Relaxed structures: amorphous SiO2/HfO2 with an oxide layer of 75% Ta and 25% Nd

Each slab has the added oxide between SiO2 below and HfO2 above. Learned potentials melted, quenched and relaxed it. DFT then relaxed only its middle, for up to 12 steps.

A slab (Hf24Nd2O114Si24Ta6), relaxed in r2SCAN:
170
Lattice="10.5 0 0 0 10.5 0 0 0 30" pbc="T T F"
O 6.755 5.609 5.473
O 3.919 6.022 5.463
O 9.316 6.219 5.481
O 10.026 8.776 5.48
O 8.464 3.611 5.648
O 1.366 6.71 5.646
O 8.96 0.891 5.862
Si 8.218 5.173 6.047
Si 10.4 7.28 6.048
Si 5.292 5.45 6.147
O 2.693 2.35 6.16
O 5.055 3.831 6.214
O 0.951 0.298 6.327
Si 9.948 10.167 6.33
Si 2.692 6.386 6.498
Si 8.991 2.382 6.567
Si 4.161 2.634 6.832
O 0.071 2.704 6.839
O 4.995 1.237 6.855
Si 1.38 1.749 6.926
O 3.12 7.67 7.392
O 5.401 6.365 7.514
O 5.299 9.043 7.466
O 2.547 5.173 7.591
O 8.339 5.241 7.666
O 10.437 7.407 7.678
O 9.418 9.768 7.828
O 8.08 2.36 7.921
Si 5.199 0.071 7.981
Si 4.609 7.704 8.049
O 3.86 3.095 8.354
O 1.715 1.569 8.489
O 6.625 0.3 8.688
Si 9.597 8.398 8.678
Si 3.162 4.442 8.919
O 8.208 7.57 8.947
O 3.906 0.121 8.959
Si 8.342 5.941 9.106
Si 7.684 1.41 9.194
Si 2.644 0.903 9.641
O 4.911 7.576 9.634
O 4.317 5.102 9.841
O 9.764 5.624 9.783
O 1.794 4.44 9.873
O 6.948 5.591 9.876
O 0.117 8.373 9.889
O 8.925 0.644 9.982
Si 5.471 6.157 10.273
O 1.533 0 10.377
O 6.972 2.292 10.369
Si 0.456 4.97 10.71
O 3.283 1.783 10.86
Si 0.843 9.211 11.01
O 10.119 3.658 11.211
Si 9.103 0.343 11.581
O 2.029 8.44 11.752
O 5.568 6.418 11.853
Si 6.92 1.936 11.964
O 0.76 5.863 12.005
O 10.037 9.562 11.964
O 7.592 0.438 12.179
O 9.962 1.455 12.344
Si 3.828 1.478 12.367
O 5.407 1.85 12.476
Si 9.565 2.998 12.545
O 7.926 3.008 12.717
O 3.525 10.425 12.768
Si 2.861 8.977 13.055
Si 5.314 6.968 13.334
O 3.112 2.463 13.425
O 3.942 7.841 13.352
O 10.484 3.471 13.824
O 6.487 7.745 14.063
O 4.971 5.599 14.211
Nd 0.596 6.463 14.18
O 1.638 8.873 14.152
O 1.114 0.987 14.316
Ta 1.613 2.782 14.554
O 2.309 4.68 14.645
O 8.961 5.394 14.765
O 9.605 8.386 14.869
Ta 0.186 9.956 15.01
O 9.075 0.59 15.387
Ta 3.852 5.28 15.636
O 2.549 6.823 15.822
O 3.95 9.507 15.787
Nd 7.537 8.222 15.915
O 1.614 2.799 16.413
O 4.45 3.729 16.412
O 6.891 2.715 16.539
Ta 9.028 5.009 16.517
O 0.034 6.139 16.651
O 0.837 9.883 16.678
O 4.878 6.752 16.785
Ta 3.479 8.18 16.808
Ta 8.19 1.403 16.852
O 9.469 3.091 16.89
O 7.005 10.36 16.959
O 7.601 6.106 17.13
Hf 5.569 3.036 18.096
Hf 0.859 3.154 18.216
O 9.504 0.81 18.263
O 1.942 4.893 18.278
O 1.993 8.206 18.255
O 4.532 1.266 18.429
O 4.462 8.706 18.449
O 6.94 8.249 18.509
O 1.594 1.273 18.617
O 4.62 4.834 18.591
O 9.906 4.815 18.601
O 9.87 8.239 18.55
Hf 6.074 6.283 18.728
Hf 0.66 6.527 18.708
Hf 0.684 9.959 18.725
Hf 5.953 10.148 18.816
O 7.091 1.634 18.855
O 7.016 4.34 18.982
Hf 3.2 1.346 20.003
Hf 3.232 4.778 20.012
Hf 8.459 8.245 19.997
Hf 8.62 1.136 20.084
O 2.035 3.132 20.061
Hf 8.608 4.819 20.101
Hf 3.3 8.291 20.084
O 7.427 6.504 20.247
O 2.124 6.571 20.203
O 2.133 9.948 20.195
O 7.382 9.999 20.261
O 9.543 2.957 20.426
O 4.718 6.654 20.404
O 4.573 2.998 20.454
O 9.926 6.515 20.473
O 9.929 10.043 20.476
O 4.67 10.088 20.523
O 8.725 1.285 22.149
O 3.474 1.28 22.152
O 3.478 4.781 22.152
O 8.728 4.786 22.151
O 3.48 8.286 22.155
O 8.731 8.278 22.152
O 0.749 1.28 22.345
O 5.999 1.281 22.348
O 0.753 4.781 22.347
O 6.003 4.782 22.346
O 0.758 8.28 22.346
O 6.005 8.279 22.348
Hf 4.885 3.031 22.636
Hf 10.135 3.031 22.633
Hf 4.889 6.53 22.636
Hf 10.137 6.531 22.636
Hf 4.886 10.029 22.637
Hf 10.138 10.028 22.632
Hf 2.22 1.279 23.734
Hf 7.47 1.281 23.733
Hf 2.221 4.778 23.736
Hf 7.472 4.781 23.735
Hf 2.224 8.279 23.737
Hf 7.474 8.279 23.736
O 3.512 3.03 24.104
O 8.762 3.033 24.102
O 3.515 6.528 24.105
O 8.766 6.53 24.108
O 3.515 10.031 24.11
O 8.764 10.032 24.1
O 1.071 3.028 24.162
O 6.322 3.032 24.163
O 1.074 6.53 24.166
O 6.325 6.53 24.165
O 1.073 10.028 24.161
O 6.324 10.029 24.162

A slab (Hf24Nd2O114Si24Ta6), relaxed in r2SCAN:
170
Lattice="10.5 0 0 0 10.5 0 0 0 30" pbc="T T F"
O 10.09 9.16 5.481
O 9.346 1.275 5.565
O 10.116 6.56 5.551
O 9.196 4.045 5.697
O 2.081 8.043 5.79
Si 0.441 7.893 6.062
O 7.469 5.895 6.231
Si 9.087 5.543 6.342
Si 9.2 10.285 6.257
O 4.703 9.292 6.381
O 7.614 9.796 6.353
O 5.853 1.203 6.547
Si 9.341 2.633 6.486
O 4.55 5.86 6.538
Si 3.198 8.731 6.863
Si 6.062 10.117 6.893
O 5.995 3.833 7.008
Si 6.083 5.442 7.004
O 0.166 2.857 7.388
Si 6.465 2.39 7.49
O 8.076 2.392 7.466
O 2.293 9.936 7.457
Si 3.392 6.002 7.739
O 0.282 7.858 7.704
O 10.027 10.475 7.662
O 1.754 5.787 7.805
O 9.614 5.577 7.919
O 3.493 7.612 8.015
O 6.267 6.156 8.447
Si 1.002 10.329 8.357
Si 0.398 6.431 8.514
O 6.15 9.936 8.509
O 3.85 4.76 8.709
O 1.461 1.271 8.938
Si 0.568 2.601 8.93
O 6.029 2.026 9.008
O 1.489 3.781 9.524
Si 6.325 0.588 9.734
O 0.852 9.394 9.651
Si 6.341 6.904 9.823
O 9.742 2.389 9.851
Si 3.067 3.894 9.869
O 3.683 2.44 10.116
O 0.353 6.471 10.082
O 5.17 7.832 10.201
O 7.866 0.506 10.291
O 7.551 6.79 10.793
O 5.171 0.561 10.887
Si 8.982 1.522 11.015
O 2.841 8.301 10.973
Si 1.486 9.186 11.113
O 3.332 4.646 11.232
Si 4.29 1.83 11.502
Si 4.301 8.108 11.621
Si 0.307 6.721 11.695
O 1.969 0.047 11.759
O 8.044 2.457 11.912
O 0.367 8.317 11.92
O 10.098 0.934 12.02
O 5.398 2.797 12.221
O 7.061 4.754 12.193
O 9.482 6.037 12.294
Si 7.875 6.124 12.324
O 4.322 6.634 12.341
O 1.584 6.067 12.361
Si 3.098 5.569 12.512
O 5.043 9.059 12.605
O 3.143 1.925 12.678
Si 6.897 3.223 12.688
Ta 1.251 1.231 13.105
O 0.526 3.107 13.377
O 7.379 6.937 13.587
O 3.239 4.84 13.924
O 6.873 2.983 14.264
O 0.984 10.394 14.334
O 2.976 7.629 14.428
Nd 5.384 8.022 14.598
O 4.233 0.623 14.8
Nd 4.278 2.968 14.867
O 0.7 5.68 14.998
Ta 0.709 3.788 15.138
O 1.751 1.982 15.168
O 7.958 8.744 15.198
O 8.473 4.965 15.29
Ta 2.481 6.349 15.595
Ta 8.333 6.838 15.583
O 9.854 3.056 16.203
Hf 7.648 3.222 16.215
O 2.337 4.163 16.223
O 4.379 6.246 16.152
Ta 1.094 0.42 16.298
O 6.428 1.334 16.254
O 6.683 6.622 16.338
O 9.818 10.426 16.279
O 5.811 9.366 16.442
O 5.918 4.146 16.457
Hf 7.783 10.245 16.538
Ta 4.642 0.377 16.554
O 2.681 9.923 16.582
O 9.426 7.313 17.021
O 3.918 2.108 17.145
O 2.059 7.32 17.075
Si 5.489 5.563 17.153
O 8.351 1.622 17.764
O 1.044 1.792 17.846
O 8.201 4.221 18.071
O 4.166 4.726 18.149
Hf 2.678 3.33 18.265
O 0.841 9.806 18.305
O 0.84 4.35 18.418
O 8.054 9.529 18.375
O 4.236 10.1 18.416
Hf 9.769 2.935 18.47
Hf 2.696 8.632 18.522
O 6.157 6.065 18.605
Hf 9.806 8.367 18.759
O 3.911 7.406 19.434
O 1.096 7.473 19.411
O 6.236 1.678 19.625
Hf 7.781 5.292 19.718
O 9.213 6.721 19.745
Hf 7.841 0.477 19.848
O 2.78 1.853 19.777
Hf 1.059 0.602 19.91
Hf 4.458 5.646 19.935
Hf 4.641 0.64 20.031
O 9.749 1.613 19.981
Hf 0.671 5.639 19.958
O 9.565 4.265 20.331
O 2.608 4.676 20.278
O 9.666 9.607 20.408
O 2.545 9.733 20.392
O 6.109 4.488 20.508
O 6.179 9.801 20.474
O 0.864 5.616 22.048
O 4.38 5.613 22.049
O 0.869 0.368 22.05
O 4.381 0.363 22.055
O 7.881 0.367 22.052
O 7.868 5.618 22.051
O 0.869 3.092 22.241
O 4.372 3.087 22.239
O 7.87 3.091 22.243
O 0.875 8.342 22.237
O 4.377 8.34 22.242
O 7.876 8.341 22.248
Hf 2.621 4.206 22.529
Hf 6.121 4.21 22.534
Hf 9.619 4.21 22.532
Hf 2.626 9.459 22.534
Hf 6.128 9.458 22.537
Hf 9.625 9.463 22.535
Hf 0.87 1.625 23.633
Hf 4.373 1.625 23.634
Hf 7.873 1.625 23.634
Hf 0.872 6.876 23.628
Hf 4.375 6.872 23.631
Hf 7.874 6.873 23.635
O 2.623 0.334 24.001
O 6.129 0.335 24.006
O 9.626 0.334 24.008
O 2.622 5.583 23.993
O 6.123 5.583 24.007
O 9.619 5.584 24.003
O 2.622 2.774 24.059
O 6.119 2.776 24.063
O 9.62 2.777 24.061
O 2.623 8.023 24.059
O 6.123 8.025 24.064
O 9.628 8.026 24.061

A slab (Hf24Nd2O114Si24Ta6), relaxed in r2SCAN:
170
Lattice="10.5 0 0 0 10.5 0 0 0 30" pbc="T T F"
O 8.869 8.301 5.431
O 10.175 5.834 5.552
O 0.759 0.532 5.688
O 0.396 3.266 5.733
O 6.502 7.397 5.678
O 6.655 10.052 5.681
O 6.299 2.237 5.817
O 8.28 4 5.832
O 0.887 8.255 5.992
Si 10.03 7.358 6.118
Si 7.415 8.677 6.075
Si 9.808 4.388 6.226
O 5.803 4.938 6.23
Si 6.811 3.659 6.423
Si 0.844 1.93 6.538
Si 6.358 0.833 6.662
Si 0.954 9.727 6.674
Si 6.037 6.415 6.873
O 2.39 1.992 7.101
O 2.43 9.941 7.342
O 4.859 0.7 7.378
O 4.779 7.23 7.515
O 7.738 0.859 7.56
O 10.222 1.77 7.738
O 9.678 7.114 7.682
O 7.6 8.695 7.717
O 10.159 9.803 7.696
Si 3.263 0.778 7.812
O 9.866 4.404 7.841
O 6.827 3.411 8.02
O 7.197 6.24 8.032
Si 9.21 0.554 8.207
Si 8.287 7.394 8.45
O 2.878 5.903 8.582
O 4.265 3.652 8.839
Si 3.914 7.117 8.858
O 1.496 3.77 9.09
Si 5.835 3.465 9.312
Si 10.404 4.05 9.297
O 3.111 0.853 9.403
Si 2.926 4.448 9.362
O 9.252 0.421 9.805
O 8.47 7.763 9.994
O 5.869 2.045 10.081
O 4.215 7.919 10.099
O 9.798 2.862 10.218
O 9.922 5.348 10.151
O 6.274 4.617 10.401
Si 2.651 0.655 10.943
Si 10.018 1.398 10.88
O 3.001 4.617 10.973
O 1.125 1.241 11.107
O 1.812 6.906 11.235
O 0.092 8.843 11.342
Si 9.129 8.148 11.428
O 2.559 9.607 11.379
Si 5.467 1.745 11.635
O 3.874 1.39 11.771
Si 9.642 5.277 11.76
Si 1.585 8.406 11.824
Si 6.689 4.458 11.99
Si 2.07 5.48 11.997
O 6.424 0.54 12.103
O 8.318 4.388 12.115
O 9.111 1.158 12.205
O 8.164 9.14 12.247
O 0.601 4.79 12.323
O 9.289 6.774 12.268
O 5.934 3.087 12.469
Si 7.899 0.173 12.681
O 6.172 5.672 12.971
O 2.883 5.685 13.363
O 1.767 8.173 13.426
O 7.744 0.276 14.294
O 1.01 0.283 14.547
Ta 6.179 6.292 14.786
Ta 2.384 6.987 14.761
O 0.82 5.923 15.025
O 4.346 7.2 14.969
O 5.21 1.669 15.073
O 7.901 5.799 15.221
O 8.075 2.885 15.369
Ta 6.915 1.407 15.61
O 6.647 8.027 15.749
O 1.887 3.134 15.909
O 5.702 4.877 15.926
O 2.158 8.469 16.01
O 9.754 8.987 16.081
Ta 0.973 10.193 16.16
Ta 1.077 4.653 16.422
Nd 4.461 9.06 16.47
Nd 4.152 3.21 16.638
Hf 7.723 4.324 16.635
O 2.727 5.676 16.664
O 2.804 0.362 16.864
O 9.732 4.801 16.874
Ta 8.158 8.678 16.878
O 6.777 10.397 16.874
O 10.366 0.937 17.132
O 6.408 2.526 17.291
O 8.405 7.052 17.735
O 4.233 7.594 18.251
O 1.147 4.543 18.51
O 4.416 4.696 18.545
O 1.044 7.014 18.65
O 8.375 9.541 18.606
O 4.748 10.023 18.65
O 8.138 4.458 18.682
Hf 2.957 6.131 18.744
O 1.126 9.764 18.725
Hf 9.767 5.925 18.803
Hf 2.861 0.543 18.871
Hf 6.276 0.98 18.887
O 4.259 2.069 18.886
O 8.191 1.627 18.985
Hf 10.045 0.829 19.101
O 1.47 1.896 19.291
O 6.385 7.635 20.122
Hf 4.649 8.559 20.122
Hf 4.783 3.736 20.222
O 9.661 7.501 20.155
Hf 1.036 8.429 20.202
O 6.271 2.358 20.342
Hf 8.051 3.317 20.307
Hf 1.035 3.565 20.308
O 2.894 7.467 20.361
Hf 8.015 8.647 20.402
O 9.895 2.43 20.482
O 2.858 4.615 20.622
O 9.943 4.911 20.598
O 2.948 10.021 20.623
O 6.457 10.174 20.592
O 6.398 4.778 20.71
O 9.911 10.005 20.688
O 1.124 1.366 22.259
O 4.628 1.362 22.259
O 8.132 1.365 22.263
O 1.128 6.617 22.271
O 4.63 6.612 22.268
O 8.135 6.614 22.267
O 1.131 4.09 22.467
O 4.627 4.085 22.457
O 8.133 4.088 22.462
O 1.132 9.337 22.459
O 4.633 9.335 22.453
O 8.136 9.337 22.457
Hf 6.38 5.203 22.748
Hf 2.882 10.452 22.739
Hf 6.384 10.453 22.742
Hf 9.883 10.456 22.745
Hf 2.88 5.204 22.755
Hf 9.882 5.206 22.756
Hf 1.129 2.614 23.849
Hf 4.628 2.614 23.844
Hf 8.13 2.617 23.849
Hf 4.633 7.868 23.849
Hf 8.135 7.869 23.85
Hf 1.133 7.87 23.854
O 2.878 1.321 24.21
O 6.379 1.321 24.215
O 9.88 1.324 24.22
O 2.882 6.575 24.225
O 6.385 6.573 24.22
O 9.882 6.576 24.229
O 2.882 3.763 24.282
O 6.377 3.763 24.272
O 9.879 3.765 24.281
O 2.885 9.018 24.272
O 6.383 9.015 24.27
O 9.883 9.02 24.277

A slab (Hf24Nd2O114Si24Ta6), relaxed in r2SCAN:
170
Lattice="10.5 0 0 0 10.5 0 0 0 29" pbc="T T F"
O 4.819 0.511 5.003
O 2.461 5.691 5.166
O 5.513 8.206 5.155
O 10.147 10.12 5.243
O 2.208 0.648 5.331
O 5.112 5.533 5.343
O 7.657 6.452 5.308
O 1.726 8.403 5.27
O 7.354 10.024 5.271
O 3.628 3.132 5.357
O 10.402 6.494 5.537
Si 5.764 9.775 5.598
Si 3.611 1.467 5.679
Si 6.106 6.777 5.747
Si 1.202 9.896 5.749
Si 3.704 4.766 5.769
Si 1.471 6.856 5.804
Si 8.765 9.824 6.087
Si 8.962 6.721 6.279
O 8.879 8.307 6.684
O 5.441 9.821 7.205
O 8.666 0.412 7.277
O 3.866 1.414 7.28
O 8.414 3.063 7.425
O 3.632 4.993 7.39
O 1.766 6.825 7.413
O 6.324 6.992 7.352
O 1.096 9.805 7.354
O 8.94 5.704 7.558
Si 5.03 0.634 8.097
O 6.371 1.542 8.147
Si 7.987 1.631 8.074
Si 3.048 6.274 8.235
Si 8.961 4.293 8.355
O 4.09 7.516 8.433
O 0.679 1.287 8.738
O 0.04 3.918 8.716
Si 5.663 7.551 8.77
Si 0.833 10.186 8.9
O 9.935 9.449 9.342
O 4.418 0.378 9.533
Si 0.865 2.706 9.493
O 8.451 1.594 9.647
O 7.919 4.398 9.585
O 6.083 8.962 9.575
O 2.613 5.72 9.655
O 0.326 6.995 9.86
O 2.309 3.041 9.971
O 8.315 7.353 10.025
O 5.921 6.589 10.085
O 1.873 9.717 10.095
Si 9.733 8.108 10.226
Si 5.229 9.955 10.58
Si 1.526 6.282 10.688
O 0.102 2.313 10.969
O 5.934 3.156 11.032
Si 7.259 4.051 11.009
Si 9.067 1.846 11.104
Si 7.145 6.989 11.094
Si 2.518 9.014 11.441
O 4.133 9.171 11.442
O 6.15 0.463 11.484
O 2.26 7.431 11.527
O 0.949 5.116 11.601
O 8.387 3.163 11.82
O 7.382 5.494 11.82
O 9.77 8.487 11.799
Si 5.482 1.893 12.05
O 8.87 0.583 12.076
O 3.929 1.672 12.187
Nd 2.195 3.105 12.233
O 7.227 8.106 12.29
O 1.922 9.54 12.852
Nd 9.615 5.113 13.023
Ta 8.576 9.486 12.995
O 3.94 4.312 13.39
O 6.043 2.341 13.522
O 0.47 3.663 13.94
O 1.296 1.316 13.998
O 0.357 6.63 14.106
O 9.982 9.441 14.186
O 7.508 10.111 14.494
Ta 4.714 3.272 14.617
Ta 1.31 10.074 14.554
O 8.1 4.614 14.803
O 3.16 2.553 15.343
O 2.943 7.119 15.391
Hf 1.145 2.761 15.527
O 2.871 9.791 15.541
Ta 1.211 6.581 15.701
O 5.723 8.789 15.685
Si 6.598 10.152 15.824
O 5.386 4.48 15.902
O 5.769 1.043 16.013
O 1.551 4.726 16.257
O 0.625 8.357 16.284
O 0.512 0.909 16.387
Ta 8.342 4.585 16.546
Hf 4.031 8.455 16.496
O 9.832 3.364 16.734
O 9.729 5.895 16.832
O 7.267 10.106 17.388
O 7.109 5.894 17.595
O 7.194 3.223 17.665
O 4.263 6.656 17.727
O 1.662 2.785 17.924
O 4.497 2.949 17.949
Hf 5.307 4.885 17.854
O 4.503 9.989 17.908
Hf 5.56 1.262 18.019
O 1.443 6.545 18.032
Hf 0.484 4.63 18.08
O 1.783 9.933 18.141
Ta 0.573 1.088 18.287
Hf 0.391 8.38 18.269
O 9.823 10.164 18.793
O 9.047 7.871 18.892
O 9.762 2.194 19.12
O 9.184 4.831 19.174
Hf 7.907 9.693 19.26
Hf 7.818 6.402 19.443
Hf 3.062 2.973 19.478
Hf 8.064 3.075 19.479
O 4.007 4.799 19.526
Hf 2.98 6.574 19.468
O 7.002 1.148 19.644
Hf 3.228 9.974 19.568
O 4.238 1.252 19.735
O 1.663 1.201 19.931
O 1.502 4.585 19.877
O 6.67 4.68 19.924
O 3.984 8.196 19.871
O 6.789 8.155 19.928
O 1.411 8.123 19.988
O 2.678 2.921 21.572
O 7.93 2.921 21.59
O 2.673 6.419 21.572
O 7.925 6.424 21.59
O 2.679 9.934 21.573
O 7.934 9.93 21.591
O 0.148 2.921 21.777
O 5.404 2.923 21.782
O 0.145 6.42 21.773
O 5.4 6.425 21.776
O 0.151 9.922 21.778
O 5.405 9.926 21.782
Hf 1.265 1.173 22.059
Hf 6.52 1.174 22.076
Hf 1.261 4.671 22.056
Hf 6.515 4.673 22.072
Hf 1.26 8.171 22.055
Hf 6.515 8.174 22.073
Hf 3.925 2.922 23.163
Hf 9.182 2.918 23.173
Hf 3.923 6.422 23.161
Hf 9.179 6.419 23.172
Hf 3.928 9.926 23.161
Hf 9.184 9.921 23.173
O 2.634 1.177 23.534
O 2.631 4.674 23.529
O 7.884 4.672 23.546
O 2.631 8.175 23.524
O 7.885 8.173 23.547
O 5.074 1.173 23.595
O 7.888 1.173 23.552
O 10.331 1.17 23.593
O 5.07 4.675 23.59
O 10.327 4.67 23.591
O 5.07 8.173 23.592
O 10.327 8.167 23.588

A slab (Hf24Nd2O114Si24Ta6), relaxed in r2SCAN:
170
Lattice="10.5 0 0 0 10.5 0 0 0 30" pbc="T T F"
O 3.032 5.545 5.447
O 3.666 2.724 5.524
O 1.016 7.548 5.482
O 8.821 7.913 5.748
O 10.329 9.98 5.673
O 4.324 0.111 5.909
O 6.169 8.656 5.872
O 1.853 0.997 6.055
O 6.963 6.157 6.112
Si 2.386 6.914 6.129
O 3.54 8.05 6.11
O 9.912 2.078 6.168
Si 3.625 4.202 6.213
Si 10.304 8.427 6.15
Si 3.38 1.358 6.376
Si 7.364 7.682 6.416
Si 0.332 0.782 6.491
Si 4.714 9.126 6.453
O 7.902 3.769 6.6
O 5.187 4.408 6.581
O 10.488 4.592 6.892
Si 9.413 3.357 7.036
Si 6.7 4.818 6.958
O 2.556 3.998 7.437
O 1.871 6.428 7.613
Si 1.29 4.928 7.849
O 10.494 8.426 7.781
O 3.558 1.579 7.982
O 7.48 7.823 8.015
O 0.295 0.471 8.094
O 4.841 9.188 8.055
O 9.469 2.91 8.597
O 6.757 5.049 8.569
Si 10.331 9.633 8.87
O 4.723 3.605 9.197
O 8.767 9.804 9.235
Si 4.129 2.076 9.391
O 0.942 4.425 9.369
Si 7.711 8.587 9.417
Si 5.03 9.819 9.53
O 5.255 0.928 9.65
Si 9.981 3.846 9.835
Si 6.154 4.172 9.766
O 7.158 2.964 10.127
O 0.717 9.106 10.105
O 6.364 9.135 10.073
O 9.217 5.23 10.191
O 8.275 7.57 10.487
O 3.768 9.419 10.456
O 3.1 2.051 10.662
O 2.506 7.049 10.988
O 9.648 2.876 11.107
O 6.042 5.106 11.118
Si 9.115 6.467 11.244
Si 1.27 8.033 11.215
Si 8.073 2.5 11.388
O 7.834 0.951 11.663
O 0.005 7.127 11.716
Si 3.487 9.414 12.057
Si 3.409 1.907 12.273
O 1.871 9.148 12.348
O 8.247 5.928 12.502
Nd 3.928 6.031 12.48
O 4.003 0.383 12.574
O 7.489 3.408 12.641
Si 6.947 4.973 12.56
O 4.426 3.018 12.78
O 4.386 8.37 12.91
O 6.888 9.184 12.907
Si 7.835 10.489 12.984
O 2.028 1.893 13.175
O 9.409 10.22 13.281
O 5.874 5.242 13.686
O 2.207 5.883 13.86
O 7.061 0.76 14.188
Ta 5.577 9.404 14.445
O 0.297 7.909 14.511
Hf 0.3 9.824 14.555
Nd 5.915 2.684 14.651
Si 2.045 1.612 14.784
O 2.28 10.463 15.041
Ta 1.235 6.461 15.288
O 4.796 0.312 15.442
O 0.553 1.612 15.412
O 3.098 2.628 15.477
O 4.446 8.346 15.481
O 7.015 8.924 15.643
O 7.718 3.831 15.68
O 10.233 5.406 15.709
O 9.706 10.046 16.237
O 2.405 5.198 16.485
O 1.984 7.743 16.554
O 5.22 3.151 16.835
Ta 8.961 4.48 16.838
Hf 3.532 9.674 16.781
O 6.903 1.1 16.91
Ta 7.886 9.972 16.931
Ta 3.361 3.68 17.142
Hf 0.147 1.223 17.499
O 10.063 3.142 17.535
O 1.687 10.352 17.901
O 2.077 2.712 18.039
O 8.556 5.85 18.044
O 4.114 8.114 18.107
O 4.107 5.132 18.237
Hf 2.625 6.669 18.191
O 4.487 0.181 18.329
Ta 6.369 2.347 18.285
O 8.912 0.568 18.369
O 7.64 3.64 18.475
O 7.547 8.99 18.451
O 1.322 5.257 19.037
O 4.715 2.792 19.26
O 1.398 7.936 19.407
O 0.335 1.399 19.568
O 6.661 1.22 19.833
Hf 1.263 3.154 19.922
O 6.195 6.437 19.866
Hf 4.912 8.019 19.916
Hf 8.015 5.375 19.959
Hf 1.39 10.129 19.96
Hf 8.13 10.188 20.056
Hf 4.457 0.82 20.214
Hf 4.705 4.833 20.182
O 3.53 6.615 20.224
O 2.616 1.399 20.393
O 9.343 6.787 20.422
Hf 0.69 6.414 20.511
O 3.32 9.425 20.604
O 9.975 9.549 20.64
O 6.513 4.088 20.743
O 10.073 4.147 20.651
O 6.338 9.295 20.704
O 2.921 4.006 20.76
O 1.208 0.107 22.308
O 4.715 0.109 22.303
O 8.218 0.103 22.312
O 1.205 5.355 22.308
O 4.714 5.354 22.304
O 8.21 5.354 22.308
O 1.209 2.83 22.497
O 4.712 2.833 22.497
O 8.209 2.826 22.497
O 1.213 8.082 22.5
O 4.717 8.084 22.488
O 8.219 8.079 22.5
Hf 9.958 3.949 22.79
Hf 2.959 3.95 22.79
Hf 6.463 3.951 22.791
Hf 2.966 9.202 22.786
Hf 6.469 9.202 22.786
Hf 9.966 9.202 22.797
Hf 1.211 1.366 23.889
Hf 4.713 1.367 23.887
Hf 8.211 1.365 23.893
Hf 1.21 6.616 23.889
Hf 4.713 6.619 23.881
Hf 8.212 6.614 23.89
O 2.967 0.078 24.254
O 6.463 0.078 24.256
O 9.966 0.077 24.269
O 2.96 2.518 24.317
O 6.461 2.519 24.321
O 9.959 2.517 24.317
O 2.961 5.33 24.254
O 6.463 5.328 24.26
O 9.96 5.325 24.26
O 2.966 7.769 24.311
O 6.461 7.77 24.312
O 9.963 7.767 24.325
